Relaxed crystal structures

CsRbKTe3 (Amm2), relaxed in r2SCAN+rVV10:
{"group": "Amm2", "cell": {"a": 6.59, "b": 17.276, "c": 9.878}, "sites": [["Cs", "2a", 0, 0, 0.322], ["Cs", "2b", 0.5, 0, 0.6344], ["K", "4d", 0, 0.158, 0.8326], ["Rb", "4e", 0.5, 0.1691, 0.1723], ["Te", "4c", 0.2872, 0, -0.0126], ["Te", "8f", 0.2123, 0.3215, -0.0007]]}

CsRbKTe3 (Amm2), relaxed in r2SCAN:
{"group": "Amm2", "cell": {"a": 6.713, "b": 17.414, "c": 9.989}, "sites": [["Cs", "2a", 0, 0, 0.322], ["Cs", "2b", 0.5, 0, 0.6383], ["K", "4d", 0, 0.1581, 0.8358], ["Rb", "4e", 0.5, 0.1704, 0.1747], ["Te", "4c", 0.2911, 0, -0.0094], ["Te", "8f", 0.2085, 0.3222, 0.0019]]}

RbKNaTe3 (Amm2), relaxed in r2SCAN+rVV10:
{"group": "Amm2", "cell": {"a": 6.438, "b": 16.144, "c": 9.262}, "sites": [["Na", "2a", 0, 0, 0.295], ["Na", "2b", 0.5, 0, 0.6424], ["K", "4d", 0, 0.1669, 0.8284], ["Rb", "4e", 0.5, 0.1784, 0.1512], ["Te", "4c", 0.2816, 0, -0.025], ["Te", "8f", 0.2179, 0.3513, -0.0161]]}
